Relaxed structures: 4H SiC(11-20) on P4/nmm BiOF(001)

1 cell of SiC(11-20) on 4 of BiOF(001), with [1-100] along [110]; the film is strained by +4.8% and −0.9% in the plane and −0.2% along its normal. The learned potential PET-MAD placed the film on the substrate, for up to three pairs of terminations. DFT then relaxed up to 6 Å on each side of the interface, with the rest of the substrate held and the rest of the film rigid, and the same atoms of each slab alone.

The interface (24 Bi, 48 C, 24 F, 24 O and 48 Si atoms), relaxed in r2SCAN+rVV10:
168
Lattice="3.7289 3.7289 0 -7.4578 7.4578 0 0 0 50.4" pbc="T T F"
F -1.728 3.902 7.58
F 2.001 3.902 7.58
F -5.457 7.631 7.58
F -1.728 7.631 7.58
Bi -0.102 1.746 8.404
Bi -3.831 5.475 8.404
Bi -0.102 5.475 8.404
Bi -3.831 9.204 8.404
O 1.844 1.847 9.712
O -0.016 3.707 9.711
O -1.885 5.576 9.712
O 1.844 5.576 9.712
O -3.744 7.436 9.711
O -0.016 7.436 9.711
O -1.885 9.305 9.712
O -3.744 11.164 9.711
Bi -1.91 3.669 11
Bi 1.819 3.669 11
Bi -5.639 7.398 11
Bi -1.91 7.398 11
F 0.049 1.938 11.873
F -3.68 5.666 11.873
F 0.049 5.666 11.873
F -3.68 9.395 11.873
F -1.864 3.729 13.753
F 1.864 3.729 13.753
F -5.593 7.458 13.753
F -1.864 7.458 13.753
Bi 0 1.864 14.603
Bi -3.729 5.593 14.603
Bi 0 5.593 14.603
Bi -3.729 9.322 14.603
O 0 0 15.901
O -1.864 1.864 15.901
O 1.864 1.864 15.901
O -3.729 3.729 15.901
O 0 3.729 15.901
O -5.593 5.593 15.901
O -1.864 5.593 15.901
O -3.729 7.458 15.901
Bi -1.864 3.729 17.198
Bi 1.864 3.729 17.198
Bi -5.593 7.458 17.198
Bi -1.864 7.458 17.198
F 0 1.864 18.048
F -3.729 5.593 18.048
F 0 5.593 18.048
F -3.729 9.322 18.048
F -1.835 3.712 19.93
F 1.974 3.767 19.922
F -1.907 7.347 19.918
F -5.574 7.433 19.943
Bi -0.062 1.809 20.786
Bi -0.041 5.561 20.792
Bi -3.673 5.652 20.784
Bi -3.697 9.357 20.795
O 1.865 1.866 22.085
O -0.018 3.681 22.077
O 1.803 5.527 22.072
O -5.543 5.608 22.079
O -1.873 5.576 22.118
O -7.439 7.465 22.118
O -3.664 7.512 22.074
O -0.007 7.456 22.086
Bi -1.926 3.696 23.364
Bi 1.773 3.684 23.418
Bi -5.561 7.515 23.366
Bi -1.822 7.547 23.421
F -0.614 1.692 24.561
F -0.312 5.637 24.577
F -3.56 6.205 24.562
F -3.777 9.634 24.575
C 0.748 3.54 26.007
C -2.307 4.218 25.983
C -6.086 7.897 25.983
C -1.677 8.572 26.008
Si 0.173 1.823 26.1
Si -0.579 4.814 26.11
Si -3.688 5.418 26.101
Si -2.953 9.898 26.107
C -1.064 1.673 27.478
Si -2.432 3.072 27.455
Si 1.903 3.689 27.462
C -0.424 6.047 27.482
C -3.539 6.657 27.478
Si -1.826 7.417 27.462
Si -4.938 8.024 27.454
C -4.185 9.745 27.48
Si 0.051 1.816 29.03
C 0.825 3.538 29.028
C -2.291 4.155 29.025
Si -0.569 4.929 29.033
Si -3.681 5.542 29.03
C -6.021 7.882 29.024
C -1.674 8.498 29.027
Si -3.068 9.89 29.033
C -1.043 1.671 30.56
Si -2.434 3.063 30.56
Si 1.914 3.68 30.562
C -0.429 6.025 30.563
C -3.536 6.636 30.561
Si -1.816 7.408 30.559
Si -4.93 8.025 30.56
C -4.162 9.748 30.563
Si 0.051 1.814 32.098
C 0.822 3.533 32.098
C -2.295 4.155 32.098
Si -0.57 4.922 32.097
Si -3.681 5.54 32.097
C -6.024 7.885 32.098
C -1.673 8.497 32.098
Si -3.061 9.89 32.098
C -1.043 1.669 33.633
Si -2.434 3.058 33.632
Si 1.916 3.679 33.633
C -0.43 6.02 33.632
C -3.537 6.633 33.632
Si -1.816 7.405 33.632
Si -4.926 8.026 33.632
C -4.159 9.749 33.632
Si 0.051 1.814 35.167
C 0.822 3.533 35.167
C -2.295 4.155 35.166
Si -0.57 4.922 35.166
Si -3.681 5.54 35.166
C -6.024 7.885 35.167
C -1.673 8.497 35.166
Si -3.061 9.89 35.167
C -1.043 1.669 36.701
Si -2.434 3.058 36.7
Si 1.916 3.679 36.701
C -0.43 6.02 36.701
C -3.537 6.633 36.701
Si -1.816 7.405 36.7
Si -4.926 8.026 36.701
C -4.159 9.749 36.701
Si 0.05 1.811 38.232
C 0.82 3.531 38.235
C -2.293 4.159 38.236
Si -0.567 4.921 38.235
Si -3.681 5.537 38.228
C -6.026 7.884 38.234
C -1.674 8.502 38.23
Si -3.06 9.889 38.235
Si -2.432 3.056 39.749
Si -4.918 8.017 39.746
C -1.037 1.675 39.76
Si 1.919 3.68 39.754
C -0.429 6.011 39.775
C -3.537 6.622 39.756
Si -1.818 7.403 39.753
C -4.15 9.748 39.776
Si 0.046 1.815 41.333
C 0.793 3.52 41.329
C -2.289 4.18 41.327
Si -3.686 5.548 41.332
C -6.045 7.88 41.325
C -1.662 8.528 41.327
Si -0.57 4.919 41.359
Si -3.055 9.891 41.356
Si -2.489 2.82 42.57
Si 2.138 3.688 42.592
Si -1.822 7.182 42.59
Si -4.689 8.091 42.57
C -1.145 1.672 42.734
C -3.54 6.745 42.72
C -0.45 6.073 42.819
C -4.211 9.776 42.815

The strained slab of 4H SiC(11-20) alone (48 C and 48 Si atoms), relaxed in r2SCAN+rVV10:
96
Lattice="3.7289 3.7289 0 -7.4578 7.4578 0 0 0 30.24" pbc="T T F"
C -2.327 4.193 6.677
C -6.064 7.914 6.677
C 0.704 3.535 6.774
C -1.679 8.61 6.774
Si 0.256 1.816 6.894
Si -0.635 4.689 6.932
Si -3.688 5.329 6.894
Si -2.832 9.95 6.932
Si -2.436 3.045 8.138
Si -4.918 8.021 8.139
C -1.069 1.648 8.182
Si 1.91 3.67 8.177
C -0.428 6.033 8.194
C -3.521 6.654 8.181
Si -1.813 7.404 8.177
C -4.177 9.741 8.193
C -2.282 4.124 9.734
C -5.997 7.867 9.736
Si 0.071 1.794 9.751
C 0.841 3.516 9.756
Si -0.559 4.9 9.756
Si -3.667 5.515 9.751
C -1.66 8.473 9.756
Si -3.044 9.874 9.756
C -1.031 1.65 11.278
Si -2.421 3.043 11.274
Si 1.926 3.659 11.282
C -0.416 6.004 11.282
C -3.52 6.617 11.278
Si -1.8 7.389 11.282
Si -4.915 8.006 11.274
C -4.147 9.73 11.283
Si 0.066 1.796 12.817
C 0.836 3.515 12.817
C -2.28 4.137 12.816
Si -0.555 4.904 12.816
Si -3.666 5.522 12.816
C -6.009 7.866 12.817
C -1.658 8.479 12.816
Si -3.047 9.871 12.817
C -1.028 1.65 14.351
Si -2.42 3.039 14.35
Si 1.93 3.66 14.351
C -0.416 6.001 14.351
C -3.522 6.614 14.351
Si -1.801 7.386 14.35
Si -4.911 8.007 14.351
C -4.144 9.73 14.351
Si 0.066 1.796 15.885
C 0.836 3.515 15.885
C -2.28 4.137 15.885
Si -0.555 4.904 15.885
Si -3.666 5.522 15.885
C -6.009 7.866 15.885
C -1.658 8.479 15.885
Si -3.047 9.871 15.885
C -1.028 1.65 17.42
Si -2.42 3.039 17.419
Si 1.93 3.66 17.42
C -0.416 6.001 17.419
C -3.522 6.614 17.419
Si -1.801 7.386 17.419
Si -4.911 8.007 17.42
C -4.144 9.73 17.42
Si -3.667 5.519 18.946
C -1.659 8.483 18.949
Si 0.065 1.792 18.951
C 0.834 3.513 18.953
C -2.278 4.14 18.954
Si -0.552 4.903 18.954
C -6.011 7.865 18.953
Si -3.045 9.87 18.954
C -1.022 1.656 20.479
Si -2.417 3.037 20.468
Si 1.934 3.662 20.473
C -0.414 5.993 20.494
C -3.522 6.603 20.475
Si -1.803 7.384 20.472
Si -4.903 7.999 20.465
C -4.135 9.729 20.494
C 0.808 3.501 22.048
C -2.274 4.161 22.046
C -6.03 7.862 22.043
C -1.647 8.51 22.045
Si 0.061 1.797 22.051
Si -0.555 4.901 22.077
Si -3.672 5.529 22.051
Si -3.04 9.873 22.075
Si -2.474 2.801 23.289
Si 2.153 3.67 23.311
Si -1.807 7.163 23.309
Si -4.674 8.072 23.288
C -3.525 6.727 23.439
C -1.13 1.653 23.452
C -0.435 6.054 23.537
C -4.196 9.757 23.534
